Relaxed crystal structures

Na2GeO3 (Cmc21), relaxed in PBEsol:
{"group": "Cmc2_1", "cell": {"a": 10.866, "b": 6.25, "c": 4.911}, "sites": [["Na", "8b", 0.1672, 0.3394, 0], ["Ge", "4a", 0, 0.1641, 0.5344], ["O", "8b", 0.1371, 0.2963, 0.4746], ["O", "4a", 0, 0.1061, 0.9007]]}

Na2GeO3 (Cc), relaxed in r2SCAN:
{"group": "Cc", "cell": {"a": 5.498, "b": 11.78, "c": 4.946, "beta": 92.03}, "sites": [["Na", "4a", 0.996, 0.4069, 0.946], ["Na", "4a", 0.9991, 0.7563, 0.947], ["Ge", "4a", -0.0363, 0.0809, -0.028], ["O", "4a", 0.0746, 0.0481, 0.3146], ["O", "4a", 0.0968, 0.2101, 0.9002], ["O", "4a", 0.6511, 0.0835, 0.9339]]}

Na2TiO3 (Cc), relaxed in r2SCAN:
{"group": "Cc", "cell": {"a": 5.816, "b": 10.881, "c": 5.694, "beta": 102.95}, "sites": [["Na", "4a", 0.9989, 0.4106, 0.9609], ["Na", "4a", 0.996, 0.7535, 0.955], ["Ti", "4a", -0.0119, 0.0789, -0.0522], ["O", "4a", 0.092, 0.0562, 0.2866], ["O", "4a", 0.1027, 0.2173, 0.8609], ["O", "4a", 0.6787, 0.0834, 0.8644]]}

Na2CrO3 (Cc), relaxed in r2SCAN:
{"group": "Cc", "cell": {"a": 5.284, "b": 12.169, "c": 4.79, "beta": 91.48}, "sites": [["Na", "4a", 0.999, 0.4078, 0.96], ["Na", "4a", 1.0078, 0.7581, 0.9591], ["Cr", "4a", 0.962, 0.0808, 0.9979], ["O", "4a", 0.0659, 0.0525, 0.3614], ["O", "4a", 0.0797, 0.2118, 0.9382], ["O", "4a", 0.6394, 0.0849, 0.9727]]}

K2TiO3 (Cc), relaxed in r2SCAN:
{"group": "Cc", "cell": {"a": 5.889, "b": 13.019, "c": 5.615, "beta": 85.43}, "sites": [["K", "4a", 0.985, 0.4087, 0.96], ["K", "4a", 0.0179, 0.7598, 0.9414], ["Ti", "4a", 0.9831, 0.0742, -0.0221], ["O", "4a", 0.0856, 0.0347, 0.2733], ["O", "4a", 0.0943, 0.1978, 0.8994], ["O", "4a", 0.6851, 0.0816, 0.9948]]}

Na2GeO3 (P31), relaxed in r2SCAN:
{"group": "P3_1", "cell": {"a": 6.046, "c": 7.905}, "sites": [["Na", "3a", 0.5304, 0.7795, 0.974], ["Na", "3a", 0.8613, 0.457, -0.0005], ["Ge", "3a", 0.1997, 0.1313, -0.0223], ["O", "3a", 0.1408, 0.0716, 0.206], ["O", "3a", 0.4753, 0.1209, 0.944], ["O", "3a", 0.1847, 0.3983, 0.92]]}

Na2GeO3 (P31), relaxed in PBEsol:
{"group": "P3_1", "cell": {"a": 6.07, "c": 7.947}, "sites": [["Na", "3a", 0.5295, 0.7795, 0.974], ["Na", "3a", 0.8604, 0.4533, 0.9965], ["Ge", "3a", 0.1986, 0.13, 0.9752], ["O", "3a", 0.1412, 0.07, 0.2033], ["O", "3a", 0.4736, 0.1198, 0.9411], ["O", "3a", 0.1857, 0.3978, 0.9188]]}
